Relaxed point defects in Fe4CoAl (P4/mmm)

Each is one defect in a periodic cell, named by the atoms that it adds and removes. Nearby atoms may have rearranged, and its site needn't be the most stable one. Unless it was free, the lattice is the bulk crystal's, which may come from another functional.

One interstitial H atom (Al8Co8Fe32H, net moment 96 μB), relaxed in r2SCAN with the lattice free:
49
Lattice="-5.9272 -5.8951 0 0 -5.8951 8.1943 0 23.5803 -16.3886" pbc="T T T"
H -2.979 19.146 -14.419
Fe -2.979 17.642 -13.666
Fe -0.007 20.626 -13.688
Al -4.462 13.251 -12.29
Al -1.492 16.196 -12.283
Al -1.478 19.146 -12.284
Fe -2.979 14.718 -10.888
Fe -0.013 17.671 -10.878
Fe -4.46 13.251 -9.55
Fe -1.497 13.251 -9.55
Fe -4.455 10.306 -9.549
Fe -1.502 16.196 -9.549
Co -2.978 8.83 -8.195
Co -2.979 11.772 -8.2
Co -0.003 14.73 -8.2
Fe -1.41 13.251 -6.856
Fe -4.452 7.356 -6.835
Fe -4.459 10.304 -6.834
Fe -1.498 10.304 -6.834
Fe -2.978 5.88 -5.494
Fe -2.978 8.833 -5.494
Fe -0.023 8.836 -5.494
Fe -0.007 11.772 -5.494
Al -4.479 1.461 -4.09
Al -4.465 4.412 -4.089
Al -1.492 4.412 -4.089
Al -1.495 7.356 -4.096
Fe -2.978 2.932 -2.705
Fe -2.978 5.889 -2.693
Fe -0.017 5.881 -2.684
Fe -0.017 8.831 -2.684
Fe -4.455 -1.489 -1.355
Fe -4.455 1.461 -1.358
Fe -1.502 1.461 -1.358
Fe -1.502 4.411 -1.355
Co -2.978 -2.954 -0.006
Co -2.978 -0.013 0
Co -0.027 -0.018 -0.005
Co -0.027 2.94 -0.005
Co -0.003 5.877 -0.005
Fe -4.547 -4.434 1.338
Fe -4.459 -1.487 1.361
Fe -1.498 -1.487 1.361
Fe -1.505 1.461 1.359
Fe -2.978 -2.93 2.723
Fe -0.023 -0.018 2.7
Al -4.465 -7.384 4.106
Fe -2.978 -5.905 5.49
Fe -0.013 -2.959 5.51
